Relaxed structures from a DFT study of the reaction O-H* + Sn(NMe2)4 → O-Sn(NMe2)3* + HNMe2 (first ligand exchange) on hydroxylated rutile SnO2(110), with 4.7 terminal OH and 4.7 bridging OH per nm²

They can include metastable forms and reference structures, such as a clean host or a free molecule. Learned potentials proposed many of the starting structures, and made any amorphous part.

A slab (H24O108Sn48), relaxed in r2SCAN+rVV10 with the first 90 atoms held:
180
Lattice="11.7086 0 0 4.0184 10.9974 0 0 0 35" pbc="T T F"
H 0.828 0.143 6.003
H 3.453 1.976 6.006
H 6.062 3.806 6
H 8.692 5.643 6.003
H 11.317 7.475 6.007
H 13.927 9.304 6.001
O 2.922 1.295 6.444
O 5.537 3.125 6.444
O 8.164 4.962 6.444
O 10.786 6.794 6.445
O 13.402 8.622 6.445
O 4.319 10.459 6.444
H 6.565 1.755 6.693
H 9.187 3.588 6.692
H 11.807 5.422 6.694
H 2.718 7.256 6.695
H 5.341 9.089 6.694
H 7.963 10.921 6.693
O 7.095 1.01 7.107
O 9.716 2.843 7.107
O 12.337 4.676 7.109
O 3.249 6.51 7.108
O 5.871 8.343 7.108
O 8.492 10.176 7.108
O 9.669 0.12 8.24
O 12.29 1.953 8.241
O 3.202 3.786 8.242
O 5.824 5.619 8.24
O 8.445 7.452 8.241
O 11.066 9.284 8.242
Sn 2.659 1.777 8.392
Sn 5.279 3.61 8.392
Sn 7.901 5.443 8.391
Sn 10.522 7.275 8.392
Sn 13.143 9.109 8.392
Sn 4.056 10.942 8.392
Sn 8.5 1.793 8.464
Sn 11.122 3.626 8.466
Sn 2.034 5.459 8.466
Sn 4.655 7.292 8.465
Sn 7.277 9.125 8.466
Sn 9.898 10.958 8.466
O 4.719 1.633 8.638
O 7.339 3.466 8.635
O 9.961 5.299 8.638
O 12.582 7.132 8.639
O 3.494 8.965 8.635
O 6.116 10.798 8.637
O 7.262 0.776 9.745
O 9.883 2.609 9.745
O 12.504 4.442 9.746
O 3.417 6.274 9.745
O 6.038 8.107 9.745
O 8.659 9.94 9.746
O 11.658 0.071 10.449
O 2.571 1.904 10.45
O 5.192 3.738 10.449
O 7.813 5.571 10.449
O 10.434 7.403 10.45
O 13.055 9.236 10.45
Sn 1.314 0.911 11.747
O 5.114 1.058 11.712
Sn 3.936 2.744 11.747
O 7.735 2.891 11.712
Sn 6.556 4.577 11.747
O 10.356 4.724 11.713
Sn 9.178 6.41 11.747
O 12.977 6.557 11.713
Sn 11.799 8.243 11.747
O 3.89 8.39 11.713
Sn 14.42 10.076 11.748
O 6.511 10.223 11.714
Sn 7.173 0.905 11.802
Sn 9.794 2.737 11.802
Sn 12.415 4.57 11.802
Sn 3.328 6.403 11.802
Sn 5.949 8.236 11.802
Sn 8.57 10.069 11.802
O 9.226 0.759 11.857
O 11.847 2.592 11.857
O 2.76 4.425 11.857
O 5.381 6.258 11.858
O 8.002 8.091 11.858
O 10.623 9.924 11.857
O 2.657 1.782 13.054
O 5.278 3.615 13.054
O 7.899 5.448 13.054
O 10.52 7.281 13.055
O 13.141 9.114 13.055
O 4.054 10.947 13.054
O 7.123 0.976 13.848
O 9.744 2.809 13.848
O 12.365 4.642 13.848
O 3.278 6.475 13.848
O 5.899 8.308 13.848
O 8.52 10.141 13.848
O 9.641 0.165 15.044
O 12.263 1.998 15.044
O 3.175 3.831 15.044
O 5.796 5.664 15.044
O 8.418 7.497 15.044
O 11.039 9.329 15.044
Sn 11.694 0.02 15.1
Sn 2.607 1.853 15.1
Sn 5.228 3.686 15.1
Sn 7.849 5.519 15.1
Sn 10.47 7.351 15.1
Sn 13.092 9.184 15.101
Sn 5.845 0.013 15.155
O 4.666 1.699 15.19
Sn 8.466 1.846 15.154
O 7.287 3.532 15.19
Sn 11.087 3.679 15.155
O 9.908 5.365 15.19
Sn 13.708 5.512 15.154
O 12.53 7.198 15.19
Sn 4.621 7.345 15.155
O 3.442 9.031 15.19
Sn 7.242 9.178 15.155
O 6.063 10.863 15.19
O 7.21 0.851 16.452
O 9.831 2.683 16.452
O 12.452 4.517 16.452
O 3.365 6.35 16.452
O 5.986 8.182 16.452
O 8.607 10.015 16.452
O 11.607 0.146 17.157
O 2.519 1.979 17.156
O 5.14 3.812 17.156
O 7.762 5.644 17.157
O 10.383 7.477 17.157
O 13.004 9.31 17.157
O 5.063 1.12 18.265
O 7.684 2.953 18.265
O 10.305 4.786 18.264
O 12.927 6.619 18.265
O 3.839 8.452 18.266
O 6.46 10.285 18.265
Sn 1.281 0.96 18.436
Sn 3.902 2.793 18.436
Sn 6.524 4.626 18.436
Sn 9.145 6.459 18.436
Sn 11.766 8.292 18.437
Sn 14.387 10.125 18.436
Sn 7.123 0.976 18.509
Sn 9.744 2.809 18.509
Sn 12.365 4.642 18.509
Sn 3.278 6.475 18.509
Sn 5.899 8.308 18.51
Sn 8.52 10.141 18.509
O 9.2 0.801 18.661
O 11.821 2.634 18.66
O 2.734 4.467 18.661
O 5.355 6.3 18.661
O 7.976 8.132 18.661
O 10.597 9.965 18.661
O 2.687 1.743 19.794
O 5.309 3.575 19.794
O 7.93 5.408 19.794
O 10.551 7.241 19.794
O 13.172 9.074 19.795
O 4.084 10.907 19.794
H 3.218 0.997 20.207
H 5.839 2.829 20.207
H 8.46 4.663 20.207
H 11.082 6.494 20.207
H 13.702 8.328 20.207
H 4.615 10.161 20.207
O 6.862 1.459 20.458
O 9.486 3.292 20.458
O 12.104 5.124 20.458
O 3.019 6.957 20.458
O 5.64 8.791 20.458
O 8.261 10.623 20.458
H 6.334 0.778 20.898
H 8.959 2.611 20.9
H 11.576 4.443 20.898
H 2.492 6.276 20.9
H 5.111 8.11 20.899
H 7.734 9.943 20.899

A slab (C8H48N4O108Sn49), relaxed in r2SCAN+rVV10 with the first 90 atoms held:
217
Lattice="11.7086 0 0 4.0184 10.9974 0 0 0 35" pbc="T T F"
H 0.828 0.143 6.003
H 3.453 1.976 6.006
H 6.062 3.806 6
H 8.692 5.643 6.003
H 11.317 7.475 6.007
H 13.927 9.304 6.001
O 2.922 1.295 6.444
O 5.537 3.125 6.444
O 8.164 4.962 6.444
O 10.786 6.794 6.445
O 13.402 8.622 6.445
O 4.319 10.459 6.444
H 6.565 1.755 6.693
H 9.187 3.588 6.692
H 11.807 5.422 6.694
H 2.718 7.256 6.695
H 5.341 9.089 6.694
H 7.963 10.921 6.693
O 7.095 1.01 7.107
O 9.716 2.843 7.107
O 12.337 4.676 7.109
O 3.249 6.51 7.108
O 5.871 8.343 7.108
O 8.492 10.176 7.108
O 9.669 0.12 8.24
O 12.29 1.953 8.241
O 3.202 3.786 8.242
O 5.824 5.619 8.24
O 8.445 7.452 8.241
O 11.066 9.284 8.242
Sn 2.659 1.777 8.392
Sn 5.279 3.61 8.392
Sn 7.901 5.443 8.391
Sn 10.522 7.275 8.392
Sn 13.143 9.109 8.392
Sn 4.056 10.942 8.392
Sn 8.5 1.793 8.464
Sn 11.122 3.626 8.466
Sn 2.034 5.459 8.466
Sn 4.655 7.292 8.465
Sn 7.277 9.125 8.466
Sn 9.898 10.958 8.466
O 4.719 1.633 8.638
O 7.339 3.466 8.635
O 9.961 5.299 8.638
O 12.582 7.132 8.639
O 3.494 8.965 8.635
O 6.116 10.798 8.637
O 7.262 0.776 9.745
O 9.883 2.609 9.745
O 12.504 4.442 9.746
O 3.417 6.274 9.745
O 6.038 8.107 9.745
O 8.659 9.94 9.746
O 11.658 0.071 10.449
O 2.571 1.904 10.45
O 5.192 3.738 10.449
O 7.813 5.571 10.449
O 10.434 7.403 10.45
O 13.055 9.236 10.45
Sn 1.314 0.911 11.747
O 5.114 1.058 11.712
Sn 3.936 2.744 11.747
O 7.735 2.891 11.712
Sn 6.556 4.577 11.747
O 10.356 4.724 11.713
Sn 9.178 6.41 11.747
O 12.977 6.557 11.713
Sn 11.799 8.243 11.747
O 3.89 8.39 11.713
Sn 14.42 10.076 11.748
O 6.511 10.223 11.714
Sn 7.173 0.905 11.802
Sn 9.794 2.737 11.802
Sn 12.415 4.57 11.802
Sn 3.328 6.403 11.802
Sn 5.949 8.236 11.802
Sn 8.57 10.069 11.802
O 9.226 0.759 11.857
O 11.847 2.592 11.857
O 2.76 4.425 11.857
O 5.381 6.258 11.858
O 8.002 8.091 11.858
O 10.623 9.924 11.857
O 2.657 1.782 13.054
O 5.278 3.615 13.054
O 7.899 5.448 13.054
O 10.52 7.281 13.055
O 13.141 9.114 13.055
O 4.054 10.947 13.054
O 7.115 0.977 13.846
O 9.74 2.815 13.846
O 12.361 4.648 13.844
O 3.286 6.471 13.847
O 5.906 8.302 13.852
O 8.525 10.131 13.854
O 9.64 0.167 15.03
O 12.263 2.003 15.028
O 8.419 7.495 15.05
Sn 11.697 0.019 15.096
Sn 2.601 1.847 15.108
Sn 8.465 1.844 15.148
Sn 5.225 3.683 15.096
O 3.17 3.828 15.057
Sn 7.851 5.517 15.099
Sn 13.708 5.515 15.142
O 5.797 5.664 15.052
Sn 10.472 7.353 15.097
Sn 13.099 9.189 15.105
O 11.042 9.331 15.063
Sn 5.838 0.012 15.16
O 4.66 1.697 15.189
O 7.286 3.532 15.194
Sn 11.087 3.678 15.152
O 9.91 5.366 15.193
O 12.531 7.202 15.193
Sn 4.629 7.349 15.159
O 3.446 9.025 15.177
Sn 7.24 9.174 15.164
O 6.069 10.859 15.179
O 7.209 0.853 16.443
O 9.83 2.687 16.449
O 12.45 4.53 16.445
O 3.36 6.359 16.443
O 5.985 8.192 16.48
O 8.594 10.012 16.469
O 11.625 0.132 17.121
O 5.13 3.808 17.147
O 2.497 1.938 17.173
O 7.762 5.654 17.157
O 10.385 7.481 17.154
O 13.051 9.311 17.167
O 5.061 1.124 18.217
O 7.688 2.963 18.268
O 10.3 4.789 18.282
O 12.934 6.625 18.273
O 3.864 8.441 18.339
Sn 3.887 2.782 18.42
Sn 6.521 4.617 18.417
Sn 9.151 6.461 18.43
Sn 11.78 8.308 18.414
O 6.46 10.249 18.395
Sn 1.244 0.939 18.489
Sn 7.113 0.985 18.495
Sn 9.753 2.798 18.507
Sn 12.364 4.65 18.498
Sn 3.28 6.467 18.484
Sn 8.526 10.147 18.53
Sn 14.424 10.157 18.471
O 9.166 0.81 18.646
O 5.351 6.278 18.638
Sn 5.905 8.294 18.561
O 10.602 9.965 18.648
O 11.823 2.668 18.654
O 2.732 4.468 18.659
O 7.982 8.129 18.726
O 4.023 10.985 19.745
O 2.701 1.747 19.81
O 5.306 3.564 19.778
O 7.933 5.402 19.794
O 10.578 7.237 19.779
O 13.161 9.075 19.804
H 3.271 1.002 20.187
H 5.84 2.81 20.18
H 8.463 4.649 20.192
H 11.114 6.489 20.181
H 13.686 8.317 20.184
O 8.369 10.755 20.448
O 6.81 1.431 20.453
O 9.475 3.26 20.471
O 12.118 5.125 20.464
O 3.025 6.929 20.462
O 5.613 8.256 20.643
H 4.829 7.672 20.71
H 6.147 0.797 20.78
H 8.89 2.596 20.865
H 11.559 4.453 20.879
H 2.497 6.236 20.884
H 8.036 10.083 21.115
H 4.498 10.343 21.194
H 8.085 7.336 21.445
H 6.315 5.898 21.584
H 4.642 5.346 21.678
H 9.539 8.28 21.76
H 14.141 10.778 22.004
H 11.933 1.421 22.164
C 8.587 7.955 22.189
H 14.507 9.059 22.245
N 4.479 10.328 22.245
H 1.901 0.863 22.25
C 5.508 5.659 22.274
N 7.772 9.13 22.507
C 0.893 0.692 22.628
C 14.763 10.072 22.559
H 5.824 4.795 22.876
Sn 5.802 8.69 22.88
H 9.385 10.356 22.998
N 5.211 6.777 23.145
H 8.805 7.338 23.074
H 3.175 6.28 23.493
C 8.46 9.995 23.463
H 14.577 10.174 23.625
H 0.89 0.811 23.709
H 7.844 10.855 23.721
C 4.105 6.511 24.037
H 8.729 9.482 24.395
H 4.329 5.648 24.68
H 3.916 7.367 24.687
N 5.762 9.259 24.877
H 7.319 7.853 25.109
H 4.145 10.593 25.111
C 6.535 8.34 25.693
C 4.71 9.849 25.668
H 5.921 7.538 26.137
H 3.988 9.113 26.068
H 7.02 8.877 26.52
H 5.142 10.365 26.539

A slab (C8H48N4O108Sn49), relaxed in r2SCAN+rVV10 with the first 90 atoms held:
217
Lattice="11.7086 0 0 4.0184 10.9974 0 0 0 35" pbc="T T F"
H 0.828 0.143 6.003
H 3.453 1.976 6.006
H 6.062 3.806 6
H 8.692 5.643 6.003
H 11.317 7.475 6.007
H 13.927 9.304 6.001
O 2.922 1.295 6.444
O 5.537 3.125 6.444
O 8.164 4.962 6.444
O 10.786 6.794 6.445
O 13.402 8.622 6.445
O 4.319 10.459 6.444
H 6.565 1.755 6.693
H 9.187 3.588 6.692
H 11.807 5.422 6.694
H 2.718 7.256 6.695
H 5.341 9.089 6.694
H 7.963 10.921 6.693
O 7.095 1.01 7.107
O 9.716 2.843 7.107
O 12.337 4.676 7.109
O 3.249 6.51 7.108
O 5.871 8.343 7.108
O 8.492 10.176 7.108
O 9.669 0.12 8.24
O 12.29 1.953 8.241
O 3.202 3.786 8.242
O 5.824 5.619 8.24
O 8.445 7.452 8.241
O 11.066 9.284 8.242
Sn 2.659 1.777 8.392
Sn 5.279 3.61 8.392
Sn 7.901 5.443 8.391
Sn 10.522 7.275 8.392
Sn 13.143 9.109 8.392
Sn 4.056 10.942 8.392
Sn 8.5 1.793 8.464
Sn 11.122 3.626 8.466
Sn 2.034 5.459 8.466
Sn 4.655 7.292 8.465
Sn 7.277 9.125 8.466
Sn 9.898 10.958 8.466
O 4.719 1.633 8.638
O 7.339 3.466 8.635
O 9.961 5.299 8.638
O 12.582 7.132 8.639
O 3.494 8.965 8.635
O 6.116 10.798 8.637
O 7.262 0.776 9.745
O 9.883 2.609 9.745
O 12.504 4.442 9.746
O 3.417 6.274 9.745
O 6.038 8.107 9.745
O 8.659 9.94 9.746
O 11.658 0.071 10.449
O 2.571 1.904 10.45
O 5.192 3.738 10.449
O 7.813 5.571 10.449
O 10.434 7.403 10.45
O 13.055 9.236 10.45
Sn 1.314 0.911 11.747
O 5.114 1.058 11.712
Sn 3.936 2.744 11.747
O 7.735 2.891 11.712
Sn 6.556 4.577 11.747
O 10.356 4.724 11.713
Sn 9.178 6.41 11.747
O 12.977 6.557 11.713
Sn 11.799 8.243 11.747
O 3.89 8.39 11.713
Sn 14.42 10.076 11.748
O 6.511 10.223 11.714
Sn 7.173 0.905 11.802
Sn 9.794 2.737 11.802
Sn 12.415 4.57 11.802
Sn 3.328 6.403 11.802
Sn 5.949 8.236 11.802
Sn 8.57 10.069 11.802
O 9.226 0.759 11.857
O 11.847 2.592 11.857
O 2.76 4.425 11.857
O 5.381 6.258 11.858
O 8.002 8.091 11.858
O 10.623 9.924 11.857
O 2.657 1.782 13.054
O 5.278 3.615 13.054
O 7.899 5.448 13.054
O 10.52 7.281 13.055
O 13.141 9.114 13.055
O 4.054 10.947 13.054
O 7.115 0.977 13.846
O 9.739 2.815 13.846
O 12.361 4.648 13.844
O 3.286 6.47 13.847
O 5.907 8.302 13.852
O 8.525 10.13 13.853
O 9.64 0.167 15.03
O 12.263 2.003 15.027
O 8.418 7.495 15.049
Sn 11.697 0.019 15.096
Sn 2.601 1.847 15.109
Sn 8.465 1.844 15.148
Sn 5.225 3.683 15.097
O 3.169 3.827 15.057
Sn 7.851 5.517 15.099
Sn 13.708 5.514 15.142
O 5.797 5.663 15.051
Sn 10.472 7.353 15.097
Sn 13.099 9.189 15.104
O 11.042 9.331 15.062
Sn 5.838 0.012 15.16
O 4.66 1.697 15.19
O 7.286 3.532 15.194
Sn 11.087 3.678 15.151
O 9.909 5.365 15.193
O 12.531 7.201 15.192
Sn 4.629 7.349 15.159
O 3.446 9.025 15.176
Sn 7.241 9.174 15.165
O 6.069 10.859 15.179
O 7.209 0.854 16.443
O 9.83 2.687 16.449
O 12.449 4.528 16.445
O 3.361 6.358 16.443
O 5.985 8.192 16.48
O 8.595 10.012 16.469
O 11.625 0.133 17.121
O 5.129 3.808 17.149
O 2.495 1.938 17.176
O 7.762 5.653 17.158
O 10.385 7.479 17.153
O 13.052 9.31 17.166
O 5.061 1.126 18.216
O 7.687 2.963 18.268
O 10.3 4.788 18.286
O 12.933 6.623 18.266
O 3.865 8.441 18.34
Sn 3.886 2.781 18.423
Sn 6.518 4.617 18.419
Sn 9.15 6.46 18.43
Sn 11.781 8.307 18.411
O 6.463 10.251 18.391
Sn 1.243 0.936 18.49
Sn 7.113 0.986 18.495
Sn 9.752 2.797 18.507
Sn 12.364 4.648 18.497
Sn 3.28 6.467 18.484
Sn 8.529 10.147 18.53
Sn 14.423 10.156 18.469
O 9.166 0.81 18.645
O 5.351 6.279 18.642
Sn 5.906 8.297 18.561
O 10.605 9.965 18.642
O 11.822 2.666 18.659
O 2.732 4.466 18.658
O 7.985 8.128 18.724
O 4.022 10.978 19.744
O 2.699 1.744 19.815
O 5.304 3.565 19.782
O 7.93 5.399 19.795
O 10.579 7.238 19.778
O 13.16 9.075 19.803
H 3.264 1 20.197
H 5.838 2.81 20.181
H 8.462 4.646 20.191
H 11.116 6.49 20.178
H 13.685 8.316 20.183
O 8.384 10.747 20.449
O 6.806 1.432 20.454
O 9.47 3.257 20.472
O 12.124 5.13 20.464
O 3.007 6.921 20.457
O 5.633 8.282 20.639
H 4.85 7.701 20.731
H 6.14 0.796 20.774
H 8.878 2.596 20.861
H 11.57 4.457 20.884
H 2.459 6.232 20.863
H 8.109 10.039 21.111
H 4.479 10.3 21.202
H 8.054 7.225 21.42
H 6.244 5.952 21.646
H 4.597 5.34 21.741
H 11.753 1.34 21.92
H 9.57 8.005 21.858
H 14.082 10.568 22.13
C 8.557 7.788 22.205
C 5.431 5.731 22.336
H 14.621 8.883 22.288
N 4.465 10.309 22.251
H 1.714 1.005 22.406
N 7.853 9.051 22.449
C 0.672 0.738 22.581
C 14.798 9.906 22.622
Sn 5.86 8.73 22.893
H 5.768 4.926 23.007
N 5.044 6.904 23.096
H 8.63 7.159 23.105
H 9.582 10.001 23.125
H 2.998 6.421 23.325
C 8.555 9.832 23.466
H 0.403 0.929 23.617
H 8.084 10.808 23.595
H 14.684 9.962 23.704
C 3.884 6.677 23.927
H 8.597 9.337 24.446
H 3.651 7.56 24.524
H 4.056 5.843 24.623
H 1.949 0.329 24.741
N 5.718 9.233 24.9
H 5.925 7.201 25.412
C 6.012 10.527 25.476
C 6.041 8.189 25.855
H 7.018 10.561 25.926
H 7.076 8.275 26.228
H 5.299 10.773 26.278
H 5.381 8.247 26.733

A slab (C8H48N4O108Sn49), relaxed in r2SCAN+rVV10 with the first 90 atoms held:
217
Lattice="11.7086 0 0 4.0184 10.9974 0 0 0 35" pbc="T T F"
H 0.828 0.143 6.003
H 3.453 1.976 6.006
H 6.062 3.806 6
H 8.692 5.643 6.003
H 11.317 7.475 6.007
H 13.927 9.304 6.001
O 2.922 1.295 6.444
O 5.537 3.125 6.444
O 8.164 4.962 6.444
O 10.786 6.794 6.445
O 13.402 8.622 6.445
O 4.319 10.459 6.444
H 6.565 1.755 6.693
H 9.187 3.588 6.692
H 11.807 5.422 6.694
H 2.718 7.256 6.695
H 5.341 9.089 6.694
H 7.963 10.921 6.693
O 7.095 1.01 7.107
O 9.716 2.843 7.107
O 12.337 4.676 7.109
O 3.249 6.51 7.108
O 5.871 8.343 7.108
O 8.492 10.176 7.108
O 9.669 0.12 8.24
O 12.29 1.953 8.241
O 3.202 3.786 8.242
O 5.824 5.619 8.24
O 8.445 7.452 8.241
O 11.066 9.284 8.242
Sn 2.659 1.777 8.392
Sn 5.279 3.61 8.392
Sn 7.901 5.443 8.391
Sn 10.522 7.275 8.392
Sn 13.143 9.109 8.392
Sn 4.056 10.942 8.392
Sn 8.5 1.793 8.464
Sn 11.122 3.626 8.466
Sn 2.034 5.459 8.466
Sn 4.655 7.292 8.465
Sn 7.277 9.125 8.466
Sn 9.898 10.958 8.466
O 4.719 1.633 8.638
O 7.339 3.466 8.635
O 9.961 5.299 8.638
O 12.582 7.132 8.639
O 3.494 8.965 8.635
O 6.116 10.798 8.637
O 7.262 0.776 9.745
O 9.883 2.609 9.745
O 12.504 4.442 9.746
O 3.417 6.274 9.745
O 6.038 8.107 9.745
O 8.659 9.94 9.746
O 11.658 0.071 10.449
O 2.571 1.904 10.45
O 5.192 3.738 10.449
O 7.813 5.571 10.449
O 10.434 7.403 10.45
O 13.055 9.236 10.45
Sn 1.314 0.911 11.747
O 5.114 1.058 11.712
Sn 3.936 2.744 11.747
O 7.735 2.891 11.712
Sn 6.556 4.577 11.747
O 10.356 4.724 11.713
Sn 9.178 6.41 11.747
O 12.977 6.557 11.713
Sn 11.799 8.243 11.747
O 3.89 8.39 11.713
Sn 14.42 10.076 11.748
O 6.511 10.223 11.714
Sn 7.173 0.905 11.802
Sn 9.794 2.737 11.802
Sn 12.415 4.57 11.802
Sn 3.328 6.403 11.802
Sn 5.949 8.236 11.802
Sn 8.57 10.069 11.802
O 9.226 0.759 11.857
O 11.847 2.592 11.857
O 2.76 4.425 11.857
O 5.381 6.258 11.858
O 8.002 8.091 11.858
O 10.623 9.924 11.857
O 2.657 1.782 13.054
O 5.278 3.615 13.054
O 7.899 5.448 13.054
O 10.52 7.281 13.055
O 13.141 9.114 13.055
O 4.054 10.947 13.054
O 7.115 0.977 13.846
O 9.74 2.815 13.846
O 12.361 4.648 13.844
O 3.286 6.47 13.847
O 5.906 8.302 13.852
O 8.525 10.13 13.853
O 9.64 0.167 15.03
O 12.262 2.003 15.027
Sn 11.697 0.019 15.096
Sn 2.601 1.847 15.109
Sn 8.465 1.844 15.148
Sn 5.225 3.683 15.096
O 3.169 3.828 15.057
Sn 7.851 5.517 15.099
Sn 13.708 5.515 15.142
O 5.797 5.664 15.052
Sn 10.472 7.353 15.097
O 8.418 7.495 15.05
Sn 13.098 9.189 15.105
O 11.042 9.331 15.063
Sn 5.838 0.012 15.16
O 4.66 1.697 15.189
O 7.286 3.532 15.194
Sn 11.087 3.678 15.151
O 9.909 5.365 15.194
O 12.531 7.202 15.193
Sn 4.629 7.349 15.159
O 3.446 9.025 15.177
Sn 7.24 9.174 15.164
O 6.069 10.859 15.179
O 7.209 0.853 16.443
O 9.83 2.687 16.449
O 12.45 4.53 16.445
O 3.36 6.359 16.443
O 5.985 8.192 16.48
O 8.594 10.012 16.469
O 11.626 0.132 17.121
O 5.13 3.807 17.148
O 2.497 1.937 17.173
O 7.762 5.654 17.157
O 10.385 7.481 17.154
O 13.051 9.31 17.167
O 5.061 1.124 18.218
O 7.688 2.963 18.268
O 10.3 4.788 18.282
O 12.933 6.625 18.272
O 3.864 8.441 18.34
Sn 3.886 2.782 18.42
Sn 6.52 4.616 18.418
Sn 9.151 6.46 18.429
Sn 11.779 8.308 18.413
O 6.46 10.248 18.397
Sn 1.244 0.939 18.489
Sn 7.113 0.985 18.496
Sn 9.753 2.797 18.506
Sn 12.364 4.649 18.498
Sn 3.279 6.468 18.484
Sn 8.526 10.146 18.53
Sn 14.424 10.157 18.471
O 9.166 0.809 18.646
O 5.35 6.277 18.638
Sn 5.905 8.293 18.561
O 10.602 9.965 18.648
O 11.823 2.667 18.653
O 2.732 4.468 18.659
O 7.983 8.129 18.725
O 4.024 10.984 19.745
O 2.701 1.747 19.81
O 5.305 3.563 19.779
O 7.933 5.401 19.794
O 10.577 7.238 19.779
O 13.161 9.075 19.804
H 3.271 1.002 20.187
H 5.839 2.81 20.18
H 8.464 4.649 20.192
H 11.114 6.49 20.181
H 13.685 8.317 20.184
O 8.37 10.756 20.449
O 6.81 1.432 20.453
O 9.476 3.26 20.47
O 12.117 5.125 20.463
O 3.019 6.926 20.462
O 5.62 8.252 20.643
H 4.842 7.661 20.711
H 6.149 0.797 20.781
H 8.893 2.597 20.867
H 11.556 4.454 20.877
H 2.486 6.234 20.88
H 8.034 10.088 21.117
H 4.502 10.339 21.193
H 8.091 7.354 21.436
H 4.663 5.406 21.617
H 6.366 5.87 21.634
H 9.542 8.297 21.765
H 14.141 10.77 21.998
H 1.897 0.864 22.25
H 11.926 1.416 22.164
C 8.589 7.966 22.189
H 14.511 9.051 22.233
N 4.48 10.324 22.243
C 5.507 5.66 22.27
N 7.77 9.135 22.515
C 0.89 0.689 22.628
C 14.763 10.063 22.552
H 5.741 4.767 22.868
Sn 5.802 8.689 22.888
H 9.376 10.37 23.007
H 8.807 7.339 23.067
N 5.223 6.769 23.158
H 3.156 6.334 23.427
C 8.457 9.998 23.474
H 14.573 10.16 23.618
H 0.887 0.807 23.709
H 7.835 10.852 23.741
C 4.077 6.519 24.004
H 8.735 9.481 24.401
H 4.253 5.631 24.628
H 3.897 7.363 24.673
N 5.755 9.261 24.884
H 7.32 7.866 25.127
H 4.132 10.59 25.112
C 6.522 8.339 25.703
C 4.691 9.841 25.668
H 5.908 7.527 26.129
H 3.966 9.101 26.053
H 6.989 8.872 26.544
H 5.111 10.349 26.549
